Relaxed surfaces of AcCrGe3 (P63/mmc)

Miller indices refer to the conventional cell with roughly a = 6.3 Å, c = 5.8 Å. A slab's termination, or an adsorbate's site, needn't be the most stable one. Unless it was free, the lattice is the bulk crystal's, which may come from another functional.

A (20-21) slab (12 Ac, 12 Cr and 36 Ge atoms, net moment 1.3 μB), relaxed in r2SCAN with the first 20 atoms held:
60
Lattice="6.3206 0 0 3.1603 13.3898 0 0 0 29.8941" pbc="T T F"
Ge 1.312 5.169 12.895
Ge 5.009 5.169 12.895
Ac 3.16 11.8 13.037
Cr 3.16 3.323 13.238
Ge 3.16 8.401 13.153
Ge 6.321 11.673 13.32
Ac 6.321 8.266 13.453
Ge 1.295 1.504 13.604
Ge 5.026 1.504 13.604
Cr 3.16 6.142 14.501
Ge 5.009 10.745 15.393
Ge 7.632 10.745 15.393
Ac 6.321 3.986 15.535
Ge 6.321 0.587 15.65
Cr 3.16 8.899 15.736
Ge 3.16 3.86 15.818
Ac 3.16 0.453 15.951
Ge 5.026 7.08 16.101
Ge 7.615 7.08 16.101
Cr 3.16 11.718 16.999
Ge 5.035 7.785 7.724
Ge 7.605 7.785 7.724
Ge 6.32 10.04 7.948
Ac 3.16 0.784 8.137
Ge 6.321 0.362 8.316
Ac 3.16 10.339 8.385
Ge 1.91 3.784 8.453
Ge 4.41 3.783 8.452
Cr 6.32 5.612 8.466
Cr 6.321 8.323 9.953
Ac 3.16 6.351 10.255
Ge 4.475 12.877 10.327
Ge 8.166 12.877 10.328
Ge 3.16 2.95 10.595
Cr 6.321 11.061 10.714
Ac 6.32 2.647 10.837
Ge 6.32 6.05 10.948
Ge 4.424 9.361 11.146
Ge 8.217 9.361 11.146
Cr 3.16 0.568 11.93
Ge 1.863 2.908 17.859
Ge 4.457 2.908 17.859
Ge 6.321 6.229 18.038
Ac 6.321 9.617 18.098
Cr 6.32 1.103 18.203
Ge 3.16 9.285 18.392
Ac 3.16 5.888 18.63
Ge 5.011 12.708 18.669
Ge 7.63 12.708 18.669
Cr 6.32 3.994 19.091
Cr 6.321 6.493 20.513
Ge 4.389 8.308 20.549
Ge 8.252 8.308 20.55
Ac 3.16 1.884 20.587
Ge 6.321 12.04 20.824
Ac 3.16 11.429 20.861
Ge 6.32 2.178 20.957
Ge 1.28 4.402 21.423
Ge 5.041 4.403 21.422
Cr 6.321 9.614 21.493
